Relaxed point defects in TaGe2 (P6222)

Each is one defect in a periodic cell, named by the atoms that it adds and removes. Nearby atoms may have rearranged, and its site needn't be the most stable one. Unless it was free, the lattice is the bulk crystal's, which may come from another functional.

Ga in place of one Ta atom (GaGe48Ta23), relaxed in r2SCAN:
72
Lattice="4.9704 8.609 0 4.9704 -8.609 0 0 0 -13.488" pbc="T T T"
Ta 3.749 -6.465 -12.369
Ge 6.231 -5.004 -12.382
Ge 3.71 -3.605 -12.382
Ta 1.255 -2.154 -12.386
Ta 6.192 -2.144 -12.369
Ge 3.703 -0.72 -12.395
Ge 8.713 -0.705 -12.376
Ge 1.267 0.72 -12.395
Ge 6.198 0.705 -12.376
Ta 3.715 2.154 -12.386
Ge 6.238 3.599 -12.368
Ge 3.702 5.01 -12.368
Ge 4.946 -7.161 -10.096
Ta 4.97 -4.304 -10.121
Ge 2.485 -2.96 -10.116
Ge 7.456 -2.898 -10.116
Ge 4.995 -1.448 -10.096
Ga 2.485 0 -10.116
Ta 7.456 0 -10.116
Ge 4.995 1.448 -10.136
Ge 7.456 2.898 -10.116
Ge 2.485 2.96 -10.116
Ta 4.97 4.304 -10.111
Ge 4.946 7.161 -10.136
Ge 3.702 -5.01 -7.864
Ge 6.238 -3.599 -7.864
Ge 6.198 -0.705 -7.856
Ge 8.713 0.705 -7.856
Ta 6.192 2.144 -7.863
Ge 3.71 3.605 -7.85
Ge 6.231 5.004 -7.85
Ta 3.749 6.465 -7.863
Ta 3.715 -2.154 -7.846
Ge 1.267 -0.72 -7.837
Ge 3.703 0.72 -7.837
Ta 1.255 2.154 -7.846
Ge 6.235 -5.009 -5.616
Ge 3.706 -3.6 -5.616
Ta 6.217 -2.149 -5.617
Ge 3.753 -0.708 -5.609
Ge 8.729 -0.706 -5.613
Ge 1.217 0.708 -5.609
Ge 6.182 0.706 -5.613
Ta 8.694 2.149 -5.617
Ta 3.73 2.167 -5.591
Ge 6.231 3.59 -5.615
Ge 3.71 5.019 -5.615
Ta 6.21 6.442 -5.591
Ge 4.97 -7.201 -3.38
Ta 4.97 -4.304 -3.375
Ge 2.485 -2.908 -3.372
Ge 7.456 -2.899 -3.372
Ge 4.971 -1.408 -3.38
Ta 2.485 0 -3.372
Ta 7.456 0 -3.372
Ge 4.971 1.408 -3.364
Ge 2.485 2.908 -3.372
Ge 7.456 2.899 -3.372
Ta 4.97 4.304 -3.369
Ge 4.97 7.201 -3.364
Ta 6.21 -6.442 -1.153
Ta 3.73 -2.167 -1.153
Ge 3.71 -5.019 -1.129
Ge 6.231 -3.59 -1.129
Ta 8.694 -2.149 -1.127
Ge 1.217 -0.708 -1.135
Ge 6.182 -0.706 -1.131
Ge 3.753 0.708 -1.135
Ge 8.729 0.706 -1.131
Ta 6.217 2.149 -1.127
Ge 3.706 3.6 -1.128
Ge 6.235 5.009 -1.128

Ga in place of one Ge atom (GaGe47Ta24), relaxed in r2SCAN:
72
Lattice="4.9704 8.609 0 4.9704 -8.609 0 0 0 -13.488" pbc="T T T"
Ge 6.219 -5.019 -12.359
Ge 3.701 -3.599 -12.368
Ta 6.214 -2.154 -12.364
Ge 3.742 -0.703 -12.369
Ge 8.722 -0.698 -12.358
Ge 6.187 0.704 -12.366
Ta 3.725 2.154 -12.36
Ta 8.682 2.155 -12.402
Ge 6.239 3.599 -12.359
Ge 3.702 5.006 -12.362
Ta 6.206 6.453 -12.368
Ge 1.197 0.713 -12.336
Ga 4.97 -7.18 -10.116
Ta 4.97 -4.271 -10.116
Ge 2.477 -2.897 -10.117
Ge 7.463 -2.897 -10.115
Ge 4.97 -1.409 -10.116
Ta 2.504 -0.013 -10.118
Ta 7.437 -0.013 -10.114
Ge 4.97 1.419 -10.116
Ge 2.448 2.869 -10.111
Ge 7.493 2.869 -10.121
Ta 4.97 4.304 -10.116
Ge 4.97 7.227 -10.116
Ge 3.721 -5.019 -7.873
Ge 6.24 -3.599 -7.864
Ta 3.726 -2.154 -7.868
Ge 1.218 -0.698 -7.874
Ge 6.199 -0.703 -7.863
Ge 3.754 0.704 -7.865
Ge 8.744 0.713 -7.896
Ta 6.216 2.154 -7.872
Ge 3.702 3.599 -7.873
Ge 6.239 5.006 -7.87
Ta 3.734 6.453 -7.864
Ta 1.259 2.155 -7.83
Ta 3.731 -6.459 -5.62
Ge 6.237 -5.004 -5.61
Ge 3.706 -3.603 -5.622
Ta 1.244 -2.155 -5.621
Ta 6.216 -2.149 -5.619
Ge 3.75 -0.706 -5.62
Ge 8.723 -0.697 -5.629
Ge 1.221 0.696 -5.613
Ge 6.193 0.706 -5.623
Ta 3.727 2.154 -5.62
Ge 6.236 3.601 -5.622
Ge 3.709 5.008 -5.62
Ge 4.97 -7.2 -3.372
Ta 4.97 -4.302 -3.372
Ge 2.482 -2.894 -3.373
Ge 7.459 -2.894 -3.371
Ge 4.97 -1.412 -3.372
Ta 2.486 -0.003 -3.368
Ta 7.454 -0.003 -3.376
Ge 4.97 1.407 -3.372
Ge 2.485 2.893 -3.37
Ge 7.456 2.893 -3.374
Ta 4.97 4.302 -3.372
Ge 4.97 7.199 -3.372
Ta 6.21 -6.459 -1.124
Ge 3.704 -5.004 -1.134
Ge 6.235 -3.603 -1.122
Ta 3.725 -2.149 -1.125
Ge 1.218 -0.697 -1.115
Ge 6.191 -0.706 -1.124
Ge 3.747 0.706 -1.121
Ge 8.72 0.696 -1.131
Ta 6.214 2.154 -1.124
Ge 3.704 3.601 -1.122
Ge 6.231 5.008 -1.124
Ta 3.727 6.454 -1.123
